Relaxed structures: Pm-3m NdZn(111) on P63/mmc Co(0001)

1 cell of NdZn(111) on 4 of Co(0001), with [1-10] along [11-20]; the film is strained by −4.5% and −4.5% in the plane and +4.9% along its normal. The learned potential PET-MAD placed the film on the substrate, for up to three pairs of terminations. DFT then relaxed up to 6 Å on each side of the interface, with the rest of the substrate held and the rest of the film rigid, and the same atoms of each slab alone.

The strained slab of Pm-3m NdZn(111) alone (6 Nd and 6 Zn atoms), relaxed in r2SCAN+rVV10:
12
Lattice="4.9325 0 0 -2.4663 4.2717 0 0 0 25.6" pbc="T T F"
Zn 3.688 2.135 6.893
Nd 1.205 3.568 7.615
Zn 1.199 0.724 8.591
Nd 3.689 2.134 9.876
Zn 1.217 3.561 10.933
Nd 1.22 0.711 11.98
Zn 3.686 2.135 13.086
Nd 1.221 3.554 14.235
Zn 1.218 0.705 15.544
Nd 3.674 2.119 16.559
Zn 1.207 3.539 17.69
Nd 1.203 0.688 18.834

The interface (24 Co, 6 Nd and 6 Zn atoms), relaxed in r2SCAN+rVV10:
36
Lattice="4.9325 0 0 -2.4663 4.2717 0 0 0 38.4" pbc="T T F"
Co 0 1.424 6.888
Co 2.466 1.424 6.888
Co -1.233 3.56 6.888
Co 1.233 3.56 6.888
Co 1.233 0.712 8.889
Co 3.699 0.712 8.889
Co 0 2.848 8.889
Co 2.466 2.848 8.889
Co 0 1.424 10.891
Co 2.466 1.424 10.891
Co -1.233 3.56 10.891
Co 1.233 3.56 10.891
Co 1.242 0.708 12.853
Co 3.708 0.71 12.86
Co 0.007 2.842 12.862
Co 2.479 2.841 12.861
Co 0.001 1.423 14.917
Co 2.437 1.423 14.925
Co -1.246 3.589 14.918
Co 1.226 3.569 14.904
Co 3.705 0.743 16.832
Co -0.017 2.841 16.808
Co 2.496 2.839 16.835
Co 1.232 0.713 17.014
Nd 1.153 3.478 19.299
Zn 3.62 2.063 20.889
Nd 1.154 0.643 21.826
Zn 1.165 3.493 22.741
Nd 3.628 2.072 24.046
Zn 1.169 0.647 24.964
Nd 1.169 3.494 26.07
Zn 3.637 2.07 27.341
Nd 1.174 0.642 28.36
Zn 1.18 3.481 29.738
Nd 3.648 2.058 30.969
Zn 1.18 0.634 31.332

The strained slab of Pm-3m NdZn(111) alone (6 Nd and 6 Zn atoms), relaxed in r2SCAN+rVV10:
12
Lattice="4.9325 0 0 -2.4663 4.2717 0 0 0 25.6" pbc="T T F"
Nd 1.184 3.497 7.119
Zn 3.644 2.077 8.242
Nd 1.172 0.656 9.355
Zn 1.162 3.51 10.27
Nd 3.632 2.085 11.551
Zn 1.172 0.658 12.459
Nd 1.172 3.506 13.565
Zn 3.639 2.082 14.836
Nd 1.176 0.654 15.855
Zn 1.182 3.493 17.233
Nd 3.651 2.07 18.464
Zn 1.182 0.646 18.828
